Relaxed structures from a DFT study of an adlayer of CN on Ir(111)

They can include metastable forms and reference structures, such as a clean host or a free molecule. Learned potentials proposed many of the starting structures, and made any amorphous part.

A slab (C4Ir96N4), relaxed in rev-vdW-DF2 with the first 64 atoms held:
104
Lattice="10.9144 0 0 -5.4572 9.4522 0 0 0 27.5" pbc="T T F"
Ir 1.364 0.788 6
Ir 4.093 0.788 6
Ir 6.822 0.788 6
Ir 9.55 0.788 6
Ir 0 3.151 6
Ir 2.729 3.151 6
Ir 5.457 3.151 6
Ir 8.186 3.151 6
Ir -1.364 5.514 6
Ir 1.364 5.514 6
Ir 4.093 5.514 6
Ir 6.822 5.514 6
Ir -2.729 7.877 6
Ir 0 7.877 6
Ir 2.729 7.877 6
Ir 5.457 7.877 6
Ir 0 0 8.228
Ir 2.729 0 8.228
Ir 5.457 0 8.228
Ir 8.186 0 8.228
Ir -1.364 2.363 8.228
Ir 1.364 2.363 8.228
Ir 4.093 2.363 8.228
Ir 6.822 2.363 8.228
Ir -2.729 4.726 8.228
Ir 0 4.726 8.228
Ir 2.729 4.726 8.228
Ir 5.457 4.726 8.228
Ir -4.093 7.089 8.228
Ir -1.364 7.089 8.228
Ir 1.364 7.089 8.228
Ir 4.093 7.089 8.228
Ir 0 1.575 10.456
Ir 2.729 1.575 10.456
Ir 5.457 1.575 10.456
Ir 8.186 1.575 10.456
Ir -1.364 3.938 10.456
Ir 1.364 3.938 10.456
Ir 4.093 3.938 10.456
Ir 6.822 3.938 10.456
Ir -2.729 6.301 10.456
Ir 0 6.301 10.456
Ir 2.729 6.301 10.456
Ir 5.457 6.301 10.456
Ir -4.093 8.665 10.456
Ir -1.364 8.665 10.456
Ir 1.364 8.665 10.456
Ir 4.093 8.665 10.456
Ir 1.364 0.788 12.684
Ir 4.093 0.788 12.684
Ir 6.822 0.788 12.684
Ir 9.55 0.788 12.684
Ir 0 3.151 12.684
Ir 2.729 3.151 12.684
Ir 5.457 3.151 12.684
Ir 8.186 3.151 12.684
Ir -1.364 5.514 12.684
Ir 1.364 5.514 12.684
Ir 4.093 5.514 12.684
Ir 6.822 5.514 12.684
Ir -2.729 7.877 12.684
Ir 0 7.877 12.684
Ir 2.729 7.877 12.684
Ir 5.457 7.877 12.684
Ir 8.183 0 14.911
Ir 1.351 2.35 14.899
Ir 4.09 2.363 14.911
Ir 6.833 2.354 14.928
Ir 9.548 2.352 14.888
Ir -0.003 4.726 14.911
Ir 2.74 4.717 14.928
Ir 5.455 4.715 14.888
Ir 8.172 4.713 14.899
Ir -1.353 7.08 14.928
Ir 1.362 7.078 14.888
Ir 4.08 7.076 14.899
Ir 6.819 7.089 14.911
Ir -5.446 9.443 14.928
Ir -2.731 9.441 14.888
Ir -0.013 9.439 14.899
Ir 5.446 1.517 17.051
Ir 2.707 1.585 17.059
Ir 8.142 1.551 17.141
Ir -1.386 3.948 17.059
Ir 1.353 3.881 17.051
Ir 4.049 3.914 17.141
Ir -2.74 6.244 17.051
Ir -0.044 6.277 17.141
Ir 5.435 6.311 17.059
Ir -4.137 8.64 17.141
Ir 4.081 8.607 17.051
Ir 1.342 8.674 17.059
Ir 0.019 1.57 17.182
Ir 6.841 3.933 17.182
Ir 2.748 6.296 17.182
Ir -1.345 8.659 17.182
C 9.763 1.502 18.739
C 5.67 3.865 18.739
C 1.578 6.228 18.739
C -2.515 8.591 18.739
N 8.755 1.479 19.399
N 4.662 3.842 19.399
N 0.569 6.205 19.399
N -3.523 8.568 19.399

A slab (C4Ir96N4), relaxed in rev-vdW-DF2 with the first 64 atoms held:
104
Lattice="10.9144 0 0 -5.4572 9.4522 0 0 0 27.5" pbc="T T F"
Ir 1.364 0.788 6
Ir 4.093 0.788 6
Ir 6.822 0.788 6
Ir 9.55 0.788 6
Ir 0 3.151 6
Ir 2.729 3.151 6
Ir 5.457 3.151 6
Ir 8.186 3.151 6
Ir -1.364 5.514 6
Ir 1.364 5.514 6
Ir 4.093 5.514 6
Ir 6.822 5.514 6
Ir -2.729 7.877 6
Ir 0 7.877 6
Ir 2.729 7.877 6
Ir 5.457 7.877 6
Ir 0 0 8.228
Ir 2.729 0 8.228
Ir 5.457 0 8.228
Ir 8.186 0 8.228
Ir -1.364 2.363 8.228
Ir 1.364 2.363 8.228
Ir 4.093 2.363 8.228
Ir 6.822 2.363 8.228
Ir -2.729 4.726 8.228
Ir 0 4.726 8.228
Ir 2.729 4.726 8.228
Ir 5.457 4.726 8.228
Ir -4.093 7.089 8.228
Ir -1.364 7.089 8.228
Ir 1.364 7.089 8.228
Ir 4.093 7.089 8.228
Ir 0 1.575 10.456
Ir 2.729 1.575 10.456
Ir 5.457 1.575 10.456
Ir 8.186 1.575 10.456
Ir -1.364 3.938 10.456
Ir 1.364 3.938 10.456
Ir 4.093 3.938 10.456
Ir 6.822 3.938 10.456
Ir -2.729 6.301 10.456
Ir 0 6.301 10.456
Ir 2.729 6.301 10.456
Ir 5.457 6.301 10.456
Ir -4.093 8.665 10.456
Ir -1.364 8.665 10.456
Ir 1.364 8.665 10.456
Ir 4.093 8.665 10.456
Ir 1.364 0.788 12.684
Ir 4.093 0.788 12.684
Ir 6.822 0.788 12.684
Ir 9.55 0.788 12.684
Ir 0 3.151 12.684
Ir 2.729 3.151 12.684
Ir 5.457 3.151 12.684
Ir 8.186 3.151 12.684
Ir -1.364 5.514 12.684
Ir 1.364 5.514 12.684
Ir 4.093 5.514 12.684
Ir 6.822 5.514 12.684
Ir -2.729 7.877 12.684
Ir 0 7.877 12.684
Ir 2.729 7.877 12.684
Ir 5.457 7.877 12.684
Ir -1.347 2.362 14.937
Ir 1.361 2.356 14.912
Ir 4.091 2.359 14.89
Ir 6.835 2.358 14.884
Ir -2.724 4.721 14.905
Ir 0.011 4.705 14.936
Ir 2.735 4.718 14.895
Ir 5.455 4.714 14.897
Ir -4.075 7.088 14.937
Ir -1.367 7.082 14.912
Ir 1.362 7.085 14.89
Ir 4.106 7.084 14.883
Ir -5.453 9.447 14.905
Ir -2.718 9.431 14.936
Ir 0.007 9.445 14.895
Ir 2.726 9.44 14.897
Ir 2.782 1.554 17.041
Ir 0.053 6.28 17.041
Ir 5.482 1.593 17.056
Ir 8.178 1.564 17.063
Ir -1.345 3.87 17.143
Ir 1.357 3.94 17.13
Ir 6.795 3.903 17.061
Ir 2.754 6.319 17.056
Ir 5.45 6.29 17.063
Ir -4.073 8.596 17.143
Ir 4.066 8.629 17.062
Ir -1.372 8.666 17.13
Ir -0.012 1.564 17.172
Ir 4.149 3.93 17.191
Ir -2.74 6.29 17.172
Ir 1.421 8.656 17.191
C 0.634 0.589 18.734
C 2.965 3.878 18.74
C -2.095 5.314 18.734
C 0.237 8.606 18.74
N 1.953 3.892 19.393
N -1.606 4.426 19.386
N -0.778 8.621 19.391
N -4.338 9.152 19.388

A slab (C4Ir96N4), relaxed in rev-vdW-DF2 with the first 64 atoms held:
104
Lattice="10.9144 0 0 -5.4572 9.4522 0 0 0 27.5" pbc="T T F"
Ir 1.364 0.788 6
Ir 4.093 0.788 6
Ir 6.822 0.788 6
Ir 9.55 0.788 6
Ir 0 3.151 6
Ir 2.729 3.151 6
Ir 5.457 3.151 6
Ir 8.186 3.151 6
Ir -1.364 5.514 6
Ir 1.364 5.514 6
Ir 4.093 5.514 6
Ir 6.822 5.514 6
Ir -2.729 7.877 6
Ir 0 7.877 6
Ir 2.729 7.877 6
Ir 5.457 7.877 6
Ir 0 0 8.228
Ir 2.729 0 8.228
Ir 5.457 0 8.228
Ir 8.186 0 8.228
Ir -1.364 2.363 8.228
Ir 1.364 2.363 8.228
Ir 4.093 2.363 8.228
Ir 6.822 2.363 8.228
Ir -2.729 4.726 8.228
Ir 0 4.726 8.228
Ir 2.729 4.726 8.228
Ir 5.457 4.726 8.228
Ir -4.093 7.089 8.228
Ir -1.364 7.089 8.228
Ir 1.364 7.089 8.228
Ir 4.093 7.089 8.228
Ir 0 1.575 10.456
Ir 2.729 1.575 10.456
Ir 5.457 1.575 10.456
Ir 8.186 1.575 10.456
Ir -1.364 3.938 10.456
Ir 1.364 3.938 10.456
Ir 4.093 3.938 10.456
Ir 6.822 3.938 10.456
Ir -2.729 6.301 10.456
Ir 0 6.301 10.456
Ir 2.729 6.301 10.456
Ir 5.457 6.301 10.456
Ir -4.093 8.665 10.456
Ir -1.364 8.665 10.456
Ir 1.364 8.665 10.456
Ir 4.093 8.665 10.456
Ir 1.364 0.788 12.684
Ir 4.093 0.788 12.684
Ir 6.822 0.788 12.684
Ir 9.55 0.788 12.684
Ir 0 3.151 12.684
Ir 2.729 3.151 12.684
Ir 5.457 3.151 12.684
Ir 8.186 3.151 12.684
Ir -1.364 5.514 12.684
Ir 1.364 5.514 12.684
Ir 4.093 5.514 12.684
Ir 6.822 5.514 12.684
Ir -2.729 7.877 12.684
Ir 0 7.877 12.684
Ir 2.729 7.877 12.684
Ir 5.457 7.877 12.684
Ir 0.007 0.008 14.897
Ir 2.729 -0.001 14.893
Ir 5.461 0.005 14.896
Ir 8.188 0.001 14.893
Ir -1.352 2.363 14.923
Ir 1.369 2.369 14.913
Ir 4.105 2.358 14.918
Ir 6.827 2.357 14.892
Ir -2.72 4.714 14.907
Ir 0.018 4.705 14.925
Ir 2.741 4.719 14.9
Ir 5.461 4.713 14.899
Ir -1.366 7.077 14.899
Ir 1.368 7.098 14.917
Ir 4.11 7.091 14.881
Ir -4.069 7.09 14.951
Ir 2.774 1.54 17.041
Ir 8.22 1.581 17.05
Ir 6.797 3.925 17.062
Ir 1.359 3.956 17.128
Ir -2.741 6.317 17.142
Ir 0.045 6.322 17.053
Ir 2.757 6.331 17.059
Ir 5.455 6.298 17.066
Ir -4.062 8.615 17.141
Ir -1.36 8.637 17.054
Ir 1.406 8.609 17.137
Ir 4.092 8.632 17.058
Ir -0.014 1.582 17.169
Ir 5.467 1.574 17.185
Ir -1.341 3.902 17.18
Ir 4.147 3.937 17.189
C 0.69 0.633 18.725
C 6.13 0.606 18.74
C 2.968 3.91 18.744
C -1.867 4.948 18.74
N 1.959 3.917 19.401
N -2.369 5.824 19.398
N -4.238 9.235 19.395
N 1.185 9.196 19.408

A slab (C4Ir96N4), relaxed in rev-vdW-DF2 with the first 64 atoms held:
104
Lattice="10.9144 0 0 -5.4572 9.4522 0 0 0 27.5" pbc="T T F"
Ir 1.364 0.788 6
Ir 4.093 0.788 6
Ir 6.822 0.788 6
Ir 9.55 0.788 6
Ir 0 3.151 6
Ir 2.729 3.151 6
Ir 5.457 3.151 6
Ir 8.186 3.151 6
Ir -1.364 5.514 6
Ir 1.364 5.514 6
Ir 4.093 5.514 6
Ir 6.822 5.514 6
Ir -2.729 7.877 6
Ir 0 7.877 6
Ir 2.729 7.877 6
Ir 5.457 7.877 6
Ir 0 0 8.228
Ir 2.729 0 8.228
Ir 5.457 0 8.228
Ir 8.186 0 8.228
Ir -1.364 2.363 8.228
Ir 1.364 2.363 8.228
Ir 4.093 2.363 8.228
Ir 6.822 2.363 8.228
Ir -2.729 4.726 8.228
Ir 0 4.726 8.228
Ir 2.729 4.726 8.228
Ir 5.457 4.726 8.228
Ir -4.093 7.089 8.228
Ir -1.364 7.089 8.228
Ir 1.364 7.089 8.228
Ir 4.093 7.089 8.228
Ir 0 1.575 10.456
Ir 2.729 1.575 10.456
Ir 5.457 1.575 10.456
Ir 8.186 1.575 10.456
Ir -1.364 3.938 10.456
Ir 1.364 3.938 10.456
Ir 4.093 3.938 10.456
Ir 6.822 3.938 10.456
Ir -2.729 6.301 10.456
Ir 0 6.301 10.456
Ir 2.729 6.301 10.456
Ir 5.457 6.301 10.456
Ir -4.093 8.665 10.456
Ir -1.364 8.665 10.456
Ir 1.364 8.665 10.456
Ir 4.093 8.665 10.456
Ir 1.364 0.788 12.684
Ir 4.093 0.788 12.684
Ir 6.822 0.788 12.684
Ir 9.55 0.788 12.684
Ir 0 3.151 12.684
Ir 2.729 3.151 12.684
Ir 5.457 3.151 12.684
Ir 8.186 3.151 12.684
Ir -1.364 5.514 12.684
Ir 1.364 5.514 12.684
Ir 4.093 5.514 12.684
Ir 6.822 5.514 12.684
Ir -2.729 7.877 12.684
Ir 0 7.877 12.684
Ir 2.729 7.877 12.684
Ir 5.457 7.877 12.684
Ir 2.745 0.005 14.9
Ir 5.465 0 14.914
Ir -1.341 2.355 14.901
Ir 1.379 2.37 14.902
Ir 4.094 2.363 14.889
Ir 6.813 2.355 14.896
Ir -2.715 4.718 14.882
Ir 0.025 4.745 14.927
Ir 5.436 4.717 14.898
Ir -1.357 7.1 14.893
Ir 1.367 7.076 14.919
Ir 4.088 7.084 14.896
Ir 6.817 7.091 14.878
Ir 2.737 9.444 14.899
Ir 10.908 0.008 14.955
Ir 2.74 4.723 14.963
Ir -1.402 3.956 17.049
Ir 6.873 3.958 17.049
Ir 1.377 8.718 17.046
Ir -0.004 1.543 17.137
Ir 2.74 1.524 17.051
Ir 8.199 1.592 17.076
Ir 4.105 3.967 17.133
Ir -2.762 6.279 17.054
Ir -0.004 6.267 17.135
Ir 5.516 6.293 17.053
Ir -4.079 8.642 17.067
Ir 4.128 8.694 17.138
Ir 5.498 1.561 17.179
Ir 1.38 3.954 17.171
Ir 2.737 6.284 17.171
Ir -1.389 8.675 17.177
C 4.913 2.572 18.742
C 0.79 2.957 18.743
C 3.241 7.332 18.739
C -0.757 7.691 18.738
N 0.313 2.066 19.399
N 4.396 3.442 19.396
N -0.259 6.817 19.399
N 3.744 8.208 19.395

A slab (C6Ir96N6), relaxed in rev-vdW-DF2 with the first 64 atoms held:
108
Lattice="10.9144 0 0 -5.4572 9.4522 0 0 0 27.5" pbc="T T F"
Ir 1.364 0.788 6
Ir 4.093 0.788 6
Ir 6.822 0.788 6
Ir 9.55 0.788 6
Ir 0 3.151 6
Ir 2.729 3.151 6
Ir 5.457 3.151 6
Ir 8.186 3.151 6
Ir -1.364 5.514 6
Ir 1.364 5.514 6
Ir 4.093 5.514 6
Ir 6.822 5.514 6
Ir -2.729 7.877 6
Ir 0 7.877 6
Ir 2.729 7.877 6
Ir 5.457 7.877 6
Ir 0 0 8.228
Ir 2.729 0 8.228
Ir 5.457 0 8.228
Ir 8.186 0 8.228
Ir -1.364 2.363 8.228
Ir 1.364 2.363 8.228
Ir 4.093 2.363 8.228
Ir 6.822 2.363 8.228
Ir -2.729 4.726 8.228
Ir 0 4.726 8.228
Ir 2.729 4.726 8.228
Ir 5.457 4.726 8.228
Ir -4.093 7.089 8.228
Ir -1.364 7.089 8.228
Ir 1.364 7.089 8.228
Ir 4.093 7.089 8.228
Ir 0 1.575 10.456
Ir 2.729 1.575 10.456
Ir 5.457 1.575 10.456
Ir 8.186 1.575 10.456
Ir -1.364 3.938 10.456
Ir 1.364 3.938 10.456
Ir 4.093 3.938 10.456
Ir 6.822 3.938 10.456
Ir -2.729 6.301 10.456
Ir 0 6.301 10.456
Ir 2.729 6.301 10.456
Ir 5.457 6.301 10.456
Ir -4.093 8.665 10.456
Ir -1.364 8.665 10.456
Ir 1.364 8.665 10.456
Ir 4.093 8.665 10.456
Ir 1.364 0.788 12.684
Ir 4.093 0.788 12.684
Ir 6.822 0.788 12.684
Ir 9.55 0.788 12.684
Ir 0 3.151 12.684
Ir 2.729 3.151 12.684
Ir 5.457 3.151 12.684
Ir 8.186 3.151 12.684
Ir -1.364 5.514 12.684
Ir 1.364 5.514 12.684
Ir 4.093 5.514 12.684
Ir 6.822 5.514 12.684
Ir -2.729 7.877 12.684
Ir 0 7.877 12.684
Ir 2.729 7.877 12.684
Ir 5.457 7.877 12.684
Ir 5.47 0.001 14.901
Ir 8.195 0.01 14.929
Ir 10.906 0.004 14.939
Ir -1.339 2.363 14.908
Ir 1.376 2.374 14.887
Ir 4.091 2.364 14.884
Ir 6.827 2.36 14.897
Ir -2.709 4.727 14.891
Ir 2.742 4.728 14.95
Ir 5.451 4.726 14.897
Ir -1.371 7.084 14.925
Ir 1.367 7.075 14.913
Ir 4.095 7.081 14.912
Ir 6.817 7.093 14.882
Ir -2.711 9.451 14.896
Ir 0.013 4.737 14.953
Ir 2.746 1.529 17.046
Ir 6.821 3.94 17.006
Ir -4.076 8.685 17.047
Ir 1.366 8.711 17.044
Ir 0.042 1.53 17.115
Ir 8.185 1.546 17.125
Ir -1.362 3.963 17.142
Ir 4.097 3.95 17.117
Ir -2.717 6.302 17.108
Ir 0.011 6.266 17.141
Ir 5.478 6.301 17.131
Ir 4.126 8.695 17.128
Ir 5.474 1.555 17.169
Ir 1.386 3.961 17.165
Ir 2.744 6.283 17.165
Ir -1.381 8.684 17.162
C 4.938 2.577 18.744
C 1.076 2.827 18.724
C 8.772 3.077 18.706
C 6.59 6.237 18.742
C 3.153 7.389 18.729
C -0.619 7.783 18.724
N 0.722 1.869 19.364
N 8.235 2.22 19.361
N 4.433 3.458 19.39
N -3.334 6.221 19.42
N -0.066 6.942 19.383
N 3.613 8.294 19.377

A slab (C6Ir96N6), relaxed in rev-vdW-DF2 with the first 64 atoms held:
108
Lattice="10.9144 0 0 -5.4572 9.4522 0 0 0 27.5" pbc="T T F"
Ir 1.364 0.788 6
Ir 4.093 0.788 6
Ir 6.822 0.788 6
Ir 9.55 0.788 6
Ir 0 3.151 6
Ir 2.729 3.151 6
Ir 5.457 3.151 6
Ir 8.186 3.151 6
Ir -1.364 5.514 6
Ir 1.364 5.514 6
Ir 4.093 5.514 6
Ir 6.822 5.514 6
Ir -2.729 7.877 6
Ir 0 7.877 6
Ir 2.729 7.877 6
Ir 5.457 7.877 6
Ir 0 0 8.228
Ir 2.729 0 8.228
Ir 5.457 0 8.228
Ir 8.186 0 8.228
Ir -1.364 2.363 8.228
Ir 1.364 2.363 8.228
Ir 4.093 2.363 8.228
Ir 6.822 2.363 8.228
Ir -2.729 4.726 8.228
Ir 0 4.726 8.228
Ir 2.729 4.726 8.228
Ir 5.457 4.726 8.228
Ir -4.093 7.089 8.228
Ir -1.364 7.089 8.228
Ir 1.364 7.089 8.228
Ir 4.093 7.089 8.228
Ir 0 1.575 10.456
Ir 2.729 1.575 10.456
Ir 5.457 1.575 10.456
Ir 8.186 1.575 10.456
Ir -1.364 3.938 10.456
Ir 1.364 3.938 10.456
Ir 4.093 3.938 10.456
Ir 6.822 3.938 10.456
Ir -2.729 6.301 10.456
Ir 0 6.301 10.456
Ir 2.729 6.301 10.456
Ir 5.457 6.301 10.456
Ir -4.093 8.665 10.456
Ir -1.364 8.665 10.456
Ir 1.364 8.665 10.456
Ir 4.093 8.665 10.456
Ir 1.364 0.788 12.684
Ir 4.093 0.788 12.684
Ir 6.822 0.788 12.684
Ir 9.55 0.788 12.684
Ir 0 3.151 12.684
Ir 2.729 3.151 12.684
Ir 5.457 3.151 12.684
Ir 8.186 3.151 12.684
Ir -1.364 5.514 12.684
Ir 1.364 5.514 12.684
Ir 4.093 5.514 12.684
Ir 6.822 5.514 12.684
Ir -2.729 7.877 12.684
Ir 0 7.877 12.684
Ir 2.729 7.877 12.684
Ir 5.457 7.877 12.684
Ir 2.752 0.011 14.927
Ir 5.469 0.004 14.906
Ir 8.195 0.004 14.923
Ir -1.347 2.372 14.883
Ir 1.372 2.374 14.887
Ir 4.086 2.355 14.908
Ir 6.83 2.361 14.895
Ir -2.705 4.731 14.902
Ir 5.453 4.722 14.889
Ir -4.088 7.093 14.879
Ir -1.365 7.087 14.931
Ir 1.369 7.075 14.913
Ir 4.099 7.077 14.905
Ir 5.453 9.446 14.908
Ir 0.017 4.739 14.952
Ir 2.742 4.724 14.957
Ir 0.017 1.536 17.038
Ir 6.841 3.942 17.005
Ir -4.082 8.69 17.044
Ir 1.376 8.71 17.045
Ir 2.728 1.522 17.127
Ir 8.209 1.551 17.122
Ir 4.119 3.97 17.107
Ir -2.703 6.298 17.11
Ir 0.026 6.255 17.142
Ir 5.493 6.307 17.126
Ir 4.139 8.696 17.124
Ir 5.499 1.546 17.159
Ir -1.338 3.942 17.163
Ir 1.381 3.962 17.174
Ir 2.76 6.296 17.162
Ir -1.366 8.682 17.164
C 5.148 2.693 18.7
C 1.767 2.852 18.731
C 8.947 2.986 18.747
C 6.606 6.253 18.738
C 3.171 7.388 18.735
C -0.608 7.778 18.725
N 4.73 3.619 19.348
N 2.151 1.905 19.369
N 8.436 2.108 19.391
N -3.317 6.23 19.414
N -0.053 6.933 19.378
N 3.646 8.28 19.388

A slab (C6Ir96N6), relaxed in rev-vdW-DF2 with the first 64 atoms held:
108
Lattice="10.9144 0 0 -5.4572 9.4522 0 0 0 27.5" pbc="T T F"
Ir 1.364 0.788 6
Ir 4.093 0.788 6
Ir 6.822 0.788 6
Ir 9.55 0.788 6
Ir 0 3.151 6
Ir 2.729 3.151 6
Ir 5.457 3.151 6
Ir 8.186 3.151 6
Ir -1.364 5.514 6
Ir 1.364 5.514 6
Ir 4.093 5.514 6
Ir 6.822 5.514 6
Ir -2.729 7.877 6
Ir 0 7.877 6
Ir 2.729 7.877 6
Ir 5.457 7.877 6
Ir 0 0 8.228
Ir 2.729 0 8.228
Ir 5.457 0 8.228
Ir 8.186 0 8.228
Ir -1.364 2.363 8.228
Ir 1.364 2.363 8.228
Ir 4.093 2.363 8.228
Ir 6.822 2.363 8.228
Ir -2.729 4.726 8.228
Ir 0 4.726 8.228
Ir 2.729 4.726 8.228
Ir 5.457 4.726 8.228
Ir -4.093 7.089 8.228
Ir -1.364 7.089 8.228
Ir 1.364 7.089 8.228
Ir 4.093 7.089 8.228
Ir 0 1.575 10.456
Ir 2.729 1.575 10.456
Ir 5.457 1.575 10.456
Ir 8.186 1.575 10.456
Ir -1.364 3.938 10.456
Ir 1.364 3.938 10.456
Ir 4.093 3.938 10.456
Ir 6.822 3.938 10.456
Ir -2.729 6.301 10.456
Ir 0 6.301 10.456
Ir 2.729 6.301 10.456
Ir 5.457 6.301 10.456
Ir -4.093 8.665 10.456
Ir -1.364 8.665 10.456
Ir 1.364 8.665 10.456
Ir 4.093 8.665 10.456
Ir 1.364 0.788 12.684
Ir 4.093 0.788 12.684
Ir 6.822 0.788 12.684
Ir 9.55 0.788 12.684
Ir 0 3.151 12.684
Ir 2.729 3.151 12.684
Ir 5.457 3.151 12.684
Ir 8.186 3.151 12.684
Ir -1.364 5.514 12.684
Ir 1.364 5.514 12.684
Ir 4.093 5.514 12.684
Ir 6.822 5.514 12.684
Ir -2.729 7.877 12.684
Ir 0 7.877 12.684
Ir 2.729 7.877 12.684
Ir 5.457 7.877 12.684
Ir 5.46 0 14.908
Ir 8.187 0.01 14.927
Ir 10.897 0.009 14.936
Ir -1.345 2.37 14.911
Ir 1.368 2.381 14.884
Ir 4.087 2.371 14.882
Ir 6.825 2.361 14.893
Ir -2.713 4.726 14.883
Ir 0.003 4.735 14.94
Ir 5.444 4.734 14.906
Ir -4.094 7.094 14.883
Ir -1.368 7.076 14.913
Ir 1.361 7.078 14.908
Ir 4.092 7.083 14.925
Ir -2.71 9.449 14.905
Ir 2.729 4.734 14.95
Ir 2.727 1.549 17.042
Ir 6.807 3.947 17.004
Ir -4.094 8.696 17.047
Ir 1.35 8.72 17.047
Ir 0.028 1.538 17.113
Ir 8.168 1.548 17.123
Ir -1.376 3.965 17.138
Ir 4.085 3.958 17.121
Ir -2.751 6.312 17.143
Ir 5.45 6.31 17.105
Ir -1.405 8.706 17.119
Ir 4.121 8.704 17.132
Ir 5.459 1.564 17.163
Ir 1.366 3.978 17.163
Ir -0.022 6.295 17.175
Ir 2.724 6.284 17.17
C 4.892 2.558 18.745
C 1.06 2.836 18.718
C 8.753 3.078 18.698
C 7.044 6.288 18.747
C -0.427 7.411 18.731
C 3.105 7.421 18.716
N 0.707 1.879 19.36
N 8.207 2.234 19.362
N 4.361 3.43 19.383
N 6.04 6.275 19.407
N -0.87 8.31 19.397
N 3.542 8.346 19.354

A slab (C6Ir96N6), relaxed in rev-vdW-DF2 with the first 64 atoms held:
108
Lattice="10.9144 0 0 -5.4572 9.4522 0 0 0 27.5" pbc="T T F"
Ir 1.364 0.788 6
Ir 4.093 0.788 6
Ir 6.822 0.788 6
Ir 9.55 0.788 6
Ir 0 3.151 6
Ir 2.729 3.151 6
Ir 5.457 3.151 6
Ir 8.186 3.151 6
Ir -1.364 5.514 6
Ir 1.364 5.514 6
Ir 4.093 5.514 6
Ir 6.822 5.514 6
Ir -2.729 7.877 6
Ir 0 7.877 6
Ir 2.729 7.877 6
Ir 5.457 7.877 6
Ir 0 0 8.228
Ir 2.729 0 8.228
Ir 5.457 0 8.228
Ir 8.186 0 8.228
Ir -1.364 2.363 8.228
Ir 1.364 2.363 8.228
Ir 4.093 2.363 8.228
Ir 6.822 2.363 8.228
Ir -2.729 4.726 8.228
Ir 0 4.726 8.228
Ir 2.729 4.726 8.228
Ir 5.457 4.726 8.228
Ir -4.093 7.089 8.228
Ir -1.364 7.089 8.228
Ir 1.364 7.089 8.228
Ir 4.093 7.089 8.228
Ir 0 1.575 10.456
Ir 2.729 1.575 10.456
Ir 5.457 1.575 10.456
Ir 8.186 1.575 10.456
Ir -1.364 3.938 10.456
Ir 1.364 3.938 10.456
Ir 4.093 3.938 10.456
Ir 6.822 3.938 10.456
Ir -2.729 6.301 10.456
Ir 0 6.301 10.456
Ir 2.729 6.301 10.456
Ir 5.457 6.301 10.456
Ir -4.093 8.665 10.456
Ir -1.364 8.665 10.456
Ir 1.364 8.665 10.456
Ir 4.093 8.665 10.456
Ir 1.364 0.788 12.684
Ir 4.093 0.788 12.684
Ir 6.822 0.788 12.684
Ir 9.55 0.788 12.684
Ir 0 3.151 12.684
Ir 2.729 3.151 12.684
Ir 5.457 3.151 12.684
Ir 8.186 3.151 12.684
Ir -1.364 5.514 12.684
Ir 1.364 5.514 12.684
Ir 4.093 5.514 12.684
Ir 6.822 5.514 12.684
Ir -2.729 7.877 12.684
Ir 0 7.877 12.684
Ir 2.729 7.877 12.684
Ir 5.457 7.877 12.684
Ir 0.01 0.003 14.915
Ir 8.219 0.007 14.935
Ir 6.824 2.349 14.925
Ir -1.358 2.354 14.887
Ir 1.382 2.352 14.883
Ir 4.122 2.374 14.921
Ir -2.716 4.725 14.887
Ir 0.019 4.733 14.902
Ir 2.734 4.721 14.924
Ir 5.476 4.72 14.911
Ir -4.072 7.087 14.915
Ir -1.348 7.099 14.914
Ir 1.378 7.068 14.931
Ir 4.11 7.086 14.908
Ir -2.726 9.429 14.91
Ir 0.025 9.437 14.901
Ir 2.755 1.572 17.024
Ir -1.333 3.932 17.006
Ir 5.54 6.264 17.047
Ir 8.218 1.526 17.136
Ir 0.028 1.584 17.13
Ir 5.479 1.573 17.11
Ir 1.392 3.93 17.104
Ir 4.135 3.896 17.131
Ir 0.065 6.311 17.137
Ir 1.445 8.63 17.061
Ir -4.031 8.665 17.13
Ir -1.337 8.675 17.139
Ir 6.841 3.941 17.152
Ir -2.703 6.304 17.159
Ir 2.735 6.309 17.171
Ir 4.11 8.674 17.176
C 4.672 0.193 18.748
C 0.588 2.538 18.745
C 7.603 3.052 18.717
C 3.551 5.418 18.707
C -1.56 6.151 18.737
C 5.279 8.473 18.731
N 5.176 1.062 19.407
N 8.184 2.224 19.37
N 1.122 3.394 19.396
N 4.145 4.595 19.359
N -0.554 6.111 19.395
N -4.633 8.412 19.395
